Relaxed crystal structures

LuAlO3 (Ia-3), relaxed in r2SCAN:
{"group": "Ia-3", "cell": {"a": 12.155}, "sites": [["Lu", "24d", 0.1282, 0, 0.25], ["Lu", "8a", 0, 0, 0], ["Al", "8b", 0.25, 0.25, 0.25], ["Al", "24d", 0.3717, 0, 0.25], ["O", "48e", 0.9688, 0.0632, 0.1625], ["O", "48e", 0.1997, 0.2789, 0.1009]]}

SrLu2O4 (Pnma), relaxed in r2SCAN:
{"group": "Pnma", "cell": {"a": 9.966, "b": 3.331, "c": 11.729}, "sites": [["Sr", "4c", 0.7538, 0.25, 0.6506], ["Lu", "4c", 0.4214, 0.25, 0.1089], ["Lu", "4c", 0.4261, 0.25, 0.6118], ["O", "4c", 0.2098, 0.25, 0.1695], ["O", "4c", 0.1224, 0.25, 0.4791], ["O", "4c", 0.5184, 0.25, 0.7832], ["O", "4c", 0.4243, 0.25, 0.4238]]}

SrCa3Lu8O16 (Pm), relaxed in r2SCAN:
{"group": "Pm", "cell": {"a": 9.769, "b": 3.296, "c": 11.6, "beta": 90.13}, "sites": [["Sr", "1a", 0.7506, 0, 0.6509], ["Ca", "1a", 0.2528, 0, 0.8501], ["Ca", "1b", 0.2426, 0.5, 0.3517], ["Ca", "1b", 0.7419, 0.5, 0.1464], ["Lu", "1a", 0.4208, 0, 0.1086], ["Lu", "1a", 0.9236, 0, 0.3895], ["Lu", "1b", 0.5757, 0.5, 0.8899], ["Lu", "1b", 0.079, 0.5, 0.6114], ["Lu", "1a", 0.4177, 0, 0.6095], ["Lu", "1a", 0.9251, 0, 0.891], ["Lu", "1b", 0.5739, 0.5, 0.3835], ["Lu", "1b", 0.0767, 0.5, 0.1148], ["O", "1a", 0.2126, 0, 0.1795], ["O", "1a", 0.7129, 0, 0.3205], ["O", "1b", 0.7892, 0.5, 0.8287], ["O", "1b", 0.2876, 0.5, 0.6822], ["O", "1a", 0.133, 0, 0.4807], ["O", "1a", 0.6279, 0, 0.0217], ["O", "1b", 0.8756, 0.5, 0.5199], ["O", "1b", 0.3699, 0.5, 0.9757], ["O", "1a", 0.5151, 0, 0.7816], ["O", "1a", 0.0168, 0, 0.7185], ["O", "1b", 0.4913, 0.5, 0.2103], ["O", "1b", 0.9954, 0.5, 0.2885], ["O", "1a", 0.4181, 0, 0.4161], ["O", "1a", 0.9201, 0, 0.0824], ["O", "1b", 0.5697, 0.5, 0.5737], ["O", "1b", 0.0798, 0.5, 0.9239]]}

SrCa3Lu8O16 (Pmn21), relaxed in r2SCAN:
{"group": "Pmn2_1", "cell": {"a": 6.596, "b": 11.602, "c": 9.768}, "sites": [["Sr", "2a", 0, 0.4013, 0.7513], ["Ca", "2a", 0, 0.6015, 0.2528], ["Ca", "4b", 0.25, 0.1025, 0.2423], ["Lu", "2a", 0, 0.8597, 0.422], ["Lu", "2a", 0, 0.14, 0.9225], ["Lu", "2a", 0, 0.3602, 0.4204], ["Lu", "2a", 0, 0.6413, 0.923], ["Lu", "4b", 0.25, 0.6395, 0.5774], ["Lu", "4b", 0.2506, 0.1345, 0.5754], ["O", "2a", 0, 0.9306, 0.2127], ["O", "2a", 0, 0.0715, 0.7125], ["O", "2a", 0, 0.229, 0.1292], ["O", "2a", 0, 0.771, 0.6311], ["O", "2a", 0, 0.5323, 0.514], ["O", "2a", 0, 0.4686, 0.0175], ["O", "2a", 0, 0.1679, 0.4197], ["O", "2a", 0, 0.8336, 0.9189], ["O", "4b", 0.2526, 0.5739, 0.7885], ["O", "4b", 0.2549, 0.2719, 0.8726], ["O", "4b", 0.2506, 0.9612, 0.493], ["O", "4b", 0.2546, 0.325, 0.5754]]}

SrCa3Lu8O16 (P-4m2), relaxed in r2SCAN:
{"group": "P-4m2", "cell": {"a": 6.697, "c": 9.475}, "sites": [["Sr", "1a", 0, 0, 0], ["Ca", "1c", 0.5, 0.5, 0.5], ["Ca", "2g", 0, 0.5, 0.2508], ["Lu", "4j", 0.2514, 0, 0.377], ["Lu", "4k", 0.2511, 0.5, 0.8728], ["O", "4j", 0.2864, 0, 0.1453], ["O", "4k", 0.2232, 0.5, 0.6366], ["O", "4k", 0.2758, 0.5, 0.11], ["O", "4j", 0.221, 0, 0.6125]]}

SrCa3Lu8O16 (Pmc21), relaxed in r2SCAN:
{"group": "Pmc2_1", "cell": {"a": 3.296, "b": 23.207, "c": 9.768}, "sites": [["Sr", "2a", 0, 0.9503, 0.7513], ["Ca", "2a", 0, 0.4501, 0.7532], ["Ca", "2b", 0.5, 0.7997, 0.2417], ["Ca", "2b", 0.5, 0.3026, 0.2431], ["Lu", "2a", 0, 0.6781, 0.4216], ["Lu", "2a", 0, 0.1817, 0.4227], ["Lu", "2a", 0, 0.9279, 0.4207], ["Lu", "2a", 0, 0.4314, 0.4226], ["Lu", "2b", 0.5, 0.071, 0.5771], ["Lu", "2b", 0.5, 0.5687, 0.578], ["Lu", "2b", 0.5, 0.8153, 0.5743], ["Lu", "2b", 0.5, 0.3192, 0.5766], ["O", "2a", 0, 0.7134, 0.2128], ["O", "2a", 0, 0.2163, 0.2124], ["O", "2a", 0, 0.8634, 0.1298], ["O", "2a", 0, 0.3655, 0.1307], ["O", "2a", 0, 0.0157, 0.5162], ["O", "2a", 0, 0.5165, 0.5145], ["O", "2a", 0, 0.8318, 0.4181], ["O", "2a", 0, 0.3354, 0.4204], ["O", "2b", 0.5, 0.0393, 0.7883], ["O", "2b", 0.5, 0.5342, 0.7883], ["O", "2b", 0.5, 0.8838, 0.8747], ["O", "2b", 0.5, 0.388, 0.8701], ["O", "2b", 0.5, 0.7288, 0.4922], ["O", "2b", 0.5, 0.2326, 0.4934], ["O", "2b", 0.5, 0.9104, 0.5723], ["O", "2b", 0.5, 0.4148, 0.5779]]}
